Relaxed point defects in Ba3Nb16O23 (Cmmm)

Each is one defect in a periodic cell, named by the atoms that it adds and removes. Nearby atoms may have rearranged, and its site needn't be the most stable one. Unless it was free, the lattice is the bulk crystal's, which may come from another functional.

One interstitial F atom (Ba9FNb48O69), relaxed in r2SCAN with the lattice free:
127
Lattice="-6.2772 -10.4932 0 -0.0018 20.9875 0 0 0 -12.5099" pbc="T T T"
Nb -4.122 -2.118 -12.489
O -4.214 0.002 -12.507
O -0.015 12.524 -12.508
O -4.248 12.599 -12.505
Nb -2.159 12.63 -12.507
Ba -6.252 6.175 -12.432
Ba -6.237 -10.358 -12.324
O -6.272 -8.285 -10.412
O -4.166 -6.279 -10.423
O -6.269 -4.207 -10.431
Nb -4.179 -4.069 -10.434
Nb -6.259 -2.114 -10.439
Nb -2.105 -2.106 -10.43
O -6.276 0.003 -10.425
Nb -4.107 -0.022 -10.435
O -2.013 0.018 -10.411
Nb -2.14 2.149 -10.416
Nb -4.181 4.086 -10.42
O -6.274 4.211 -10.415
O -2.101 4.208 -10.43
O -4.168 6.307 -10.413
Nb -2.089 6.418 -10.43
O -6.266 8.354 -10.397
Nb -4.15 8.378 -10.428
O -4.251 10.511 -10.413
Nb -2.162 10.494 -10.431
Nb -0.012 12.615 -10.424
Nb -4.135 12.651 -10.416
Nb -2.088 14.593 -10.426
O -2.094 16.813 -10.425
Ba -6.271 -10.477 -8.345
Ba -6.273 -6.249 -8.345
O -4.262 -4.166 -8.345
Nb -4.123 -2.119 -8.345
O -2.032 -2.07 -8.345
O -6.27 -2.019 -8.345
O -4.194 0.006 -8.345
O -6.274 2.021 -8.345
Nb -4.134 2.133 -8.345
O -2.037 2.097 -8.345
O -4.272 4.187 -8.345
Ba -6.273 6.287 -8.345
O -1.994 6.32 -8.345
O -4.228 8.42 -8.345
Nb -2.138 8.366 -8.345
O -2.075 10.498 -8.345
O -4.23 12.595 -8.345
Nb -2.135 12.631 -8.345
O -1.996 14.683 -8.345
O -6.272 -8.285 -6.277
O -4.166 -6.279 -6.266
O -6.269 -4.207 -6.258
Nb -4.179 -4.069 -6.256
Nb -2.105 -2.106 -6.259
O -6.276 0.003 -6.264
Nb -4.107 -0.022 -6.254
O -2.013 0.018 -6.278
Nb -2.14 2.149 -6.273
Nb -4.181 4.086 -6.269
O -6.274 4.211 -6.274
O -2.101 4.208 -6.259
O -4.168 6.307 -6.276
Nb -2.089 6.418 -6.259
O -6.266 8.354 -6.292
Nb -4.15 8.378 -6.261
O -4.251 10.511 -6.276
Nb -2.162 10.494 -6.258
Nb -0.012 12.615 -6.265
Nb -4.135 12.651 -6.273
Nb -2.088 14.593 -6.263
O -2.094 16.813 -6.264
Nb -6.259 -2.114 -6.25
Ba -6.237 -10.358 -4.365
Ba -6.252 6.175 -4.257
O -4.263 -4.16 -4.176
Nb -4.122 -2.118 -4.2
O -1.983 -2.047 -4.154
O -4.214 0.002 -4.182
Nb -4.149 2.131 -4.168
O -2.057 2.067 -4.179
O -4.274 4.175 -4.178
Ba -0.004 4.237 -4.169
O -1.992 6.322 -4.177
O -4.266 8.405 -4.17
Nb -2.167 8.37 -4.178
O -0.002 8.472 -4.173
O -2.094 10.496 -4.176
O -0.015 12.524 -4.182
O -4.248 12.599 -4.185
Nb -2.159 12.63 -4.182
O -2.009 14.679 -4.175
O -4.195 -6.263 -2.09
Nb -4.221 -4.043 -2.09
Nb -6.268 -2.115 -2.09
Nb -1.816 -2.139 -2.09
Nb -4.272 0.037 -2.09
O -2.319 -0.019 -2.09
Nb -2.139 2.109 -2.09
O -0.032 2.225 -2.09
Nb -4.185 4.07 -2.09
O -2.108 4.188 -2.09
O -4.102 6.244 -2.09
O -0.01 6.283 -2.09
Nb -2.094 6.416 -2.09
Nb -4.179 8.303 -2.09
O -4.215 10.508 -2.09
Nb -2.196 10.508 -2.09
O -0.094 10.492 -2.09
Nb -4.162 12.623 -2.09
Nb -0.007 12.613 -2.09
Nb -2.133 14.596 -2.09
O -0.016 14.689 -2.09
O -2.231 16.816 -2.09
O -0.048 17.961 -2.09
F -0.205 20.203 -2.09
O -4.263 -4.16 -0.004
O -1.983 -2.047 -0.025
Nb -4.149 2.131 -0.011
O -2.057 2.067 -0.001
O -4.274 4.175 -0.001
Ba -0.004 4.237 -0.01
O -1.992 6.322 -0.002
O -4.266 8.405 -0.009
Nb -2.167 8.37 -0.001
O -0.002 8.472 -0.007
O -2.094 10.496 -0.003
O -2.009 14.679 -0.004

One interstitial Cl atom (Ba9ClNb48O69), relaxed in r2SCAN with the lattice free:
127
Lattice="-6.259 -10.5596 -0.0094 -0.01 21.125 0.0676 0.0488 -0.04 -12.5191" pbc="T T T"
Ba -6.173 -10.534 -12.507
Nb -4.077 -2.181 -12.491
O -4.187 -0.041 -12.501
Ba -0.003 4.185 -12.488
Ba -6.2 6.258 -12.473
O -4.606 -4.298 -12.404
O -1.926 -1.658 -12.392
O -4.129 -6.375 -10.455
Nb -4.158 -4.15 -10.455
Nb -2.067 -2.131 -10.456
Nb -4.09 -0.017 -10.414
Nb -2.086 2.096 -10.42
O 0.036 2.158 -10.446
Nb -4.136 4.072 -10.435
O -2.061 4.187 -10.426
O -4.14 6.306 -10.424
Nb -2.054 6.413 -10.408
O -6.225 8.318 -10.375
Nb -4.102 8.391 -10.415
Nb 0.022 8.413 -10.402
O -4.224 10.529 -10.407
Nb -2.133 10.529 -10.416
O 0.016 10.539 -10.394
Nb -4.106 12.674 -10.4
Nb 0.026 12.66 -10.421
Nb -2.064 14.643 -10.426
O 0.029 14.764 -10.431
O -2.076 16.894 -10.408
O -1.99 0.014 -10.303
O 0 6.314 -10.299
Ba -6.222 -6.328 -8.358
Ba 0.022 -0.026 -8.369
O -4.231 4.159 -8.356
O -4.214 -4.217 -8.332
Nb -4.072 -2.177 -8.334
O -6.224 -2.053 -8.33
O -1.993 -2.122 -8.334
O -4.161 -0.028 -8.332
Nb -4.094 2.105 -8.342
O -2.001 2.09 -8.34
O -1.982 6.346 -8.329
O -4.193 8.45 -8.34
Nb -2.097 8.396 -8.331
O -2.049 10.54 -8.331
O -4.202 12.632 -8.323
O 0.026 12.566 -8.333
Nb -2.108 12.686 -8.329
O -1.964 14.738 -8.334
Ba 0.005 16.852 -8.347
O -6.225 -8.403 -6.286
O -4.123 -6.373 -6.29
O -6.229 -4.26 -6.269
Nb -4.134 -4.131 -6.252
Nb -6.232 -2.157 -6.252
O -6.23 -0.035 -6.255
Nb -4.07 -0.028 -6.258
O -1.978 -0.011 -6.283
Nb -6.238 2.096 -6.258
Nb -2.089 2.102 -6.266
Nb -4.115 4.054 -6.298
O -6.219 4.191 -6.254
O -2.051 4.189 -6.262
O -4.095 6.322 -6.34
Nb -2.041 6.431 -6.255
Nb -4.091 8.44 -6.281
O -4.228 10.541 -6.258
Nb -2.13 10.53 -6.253
Nb -2.081 -2.157 -6.243
O -6.217 8.36 -6.238
Nb -4.118 12.674 -6.246
Nb -2.056 14.632 -6.238
O -2.068 16.885 -6.192
Ba -5.8 6.258 -4.398
O -4.342 -4.212 -4.174
Nb -4.098 -2.167 -4.152
O -6.244 -2.054 -4.16
O -2.032 -1.905 -4.181
O -4.181 -0.023 -4.167
O -6.24 1.985 -4.175
Nb -4.101 2.109 -4.175
O -2.009 2.082 -4.172
O -4.209 4.149 -4.186
Ba -0.009 4.211 -4.203
O -2.015 6.335 -4.157
Nb -2.124 8.388 -4.163
O -4.208 8.455 -4.169
O -2.061 10.5 -4.157
Ba -6.235 10.573 -4.178
O -4.232 12.604 -4.157
Nb -2.137 12.607 -4.175
O -2.008 14.597 -4.181
Cl -1.826 16.838 -2.868
O -4.172 -6.369 -2.165
Nb -4.262 -4.196 -2.066
Nb -6.249 -2.156 -2.077
Nb -4.126 -0.002 -2.078
O -2.012 0.067 -2.094
Nb -6.234 2.072 -2.082
Nb -2.122 2.152 -2.083
O -0.004 2.196 -2.099
Nb -4.181 4.077 -2.076
O -2.101 4.219 -2.073
O -4.19 6.345 -2.078
O -0.029 6.285 -2.088
Nb -2.111 6.437 -2.064
Nb -4.131 8.449 -2.052
Nb -2.161 10.532 -2.061
O -0.011 10.516 -2.07
O -4.252 10.555 -2.072
Nb -4.165 12.671 -2.067
Nb -2.082 14.529 -2.1
O 0.002 14.694 -2.08
Nb -2.024 -1.962 -2.045
O -0.02 19.1 -1.97
O -2.842 -3.392 -0.932
Nb -4.133 2.127 0.015
O -2.044 2.086 0.008
O -4.279 4.189 0.001
O -2.005 6.36 0.02
Nb -2.135 8.414 0.026
O -4.235 8.463 0.023
O -0.007 8.555 0.026
O -2.092 10.556 0.021
O -0.015 12.577 0.019
O -4.246 12.656 0.025
Nb -2.158 12.691 0.038
O -2.016 14.748 -0.01
